Relaxed structures from a DFT study of Ruddlesden-Popper Ca2HfO4; (001) film at 0% biaxial strain

They can include metastable forms, forms that only their symmetry keeps from distorting, and reference structures, such as a clean host or a free molecule. Many lattices were held, and may come from another functional. Learned potentials proposed many of the starting structures, and made any amorphous part.

A crystal, started in the Ruddlesden–Popper n = 1 structure (Ca2HfO4), relaxed in PBEsol while clamped as a (001) film:
{"group": "Pbca", "cell": {"a": 5.683, "b": 5.683, "c": 11.781}, "sites": [["Ca", "8c", 0.0156, 0.5507, 0.8454], ["Hf", "4a", 0, 0, 0], ["O", "8c", 0.0949, 0.5421, 0.3314], ["O", "8c", 0.1962, 0.6962, 0.033]]}

A crystal, started in the Ruddlesden–Popper n = 1 structure (Ca2HfO4), relaxed in r2SCAN+rVV10 while clamped as a (001) film:
{"group": "Pbca", "cell": {"a": 5.683, "b": 5.683, "c": 11.815}, "sites": [["Ca", "8c", 0.0139, 0.5505, 0.8454], ["Hf", "4a", 0, 0, 0], ["O", "8c", 0.0941, 0.5405, 0.3317], ["O", "8c", 0.1976, 0.6977, 0.0329]]}

A crystal, started in the Ruddlesden–Popper n = 1 structure (Ca2HfO4), relaxed in LDA while clamped as a (001) film:
{"group": "Pbca", "cell": {"a": 5.631, "b": 5.631, "c": 11.64}, "sites": [["Ca", "8c", 0.0144, 0.5524, 0.8452], ["Hf", "4a", 0, 0, 0], ["O", "8c", 0.0979, 0.5435, 0.3309], ["O", "8c", 0.1957, 0.6957, 0.0341]]}
